Relaxed crystal structures

MnZr2O6 (C2/m), relaxed in r2SCAN+U:
{"group": "C2/m", "cell": {"a": 15.178, "b": 3.226, "c": 4.078, "beta": 104.42}, "sites": [["Mn", "2a", 0, 0, 0], ["Zr", "4i", 0.3315, 0, 0.3313], ["O", "4i", 0.0985, 0, 0.8007], ["O", "4i", 0.2665, 0, 0.7556], ["O", "4i", 0.4455, 0, 0.741]]}
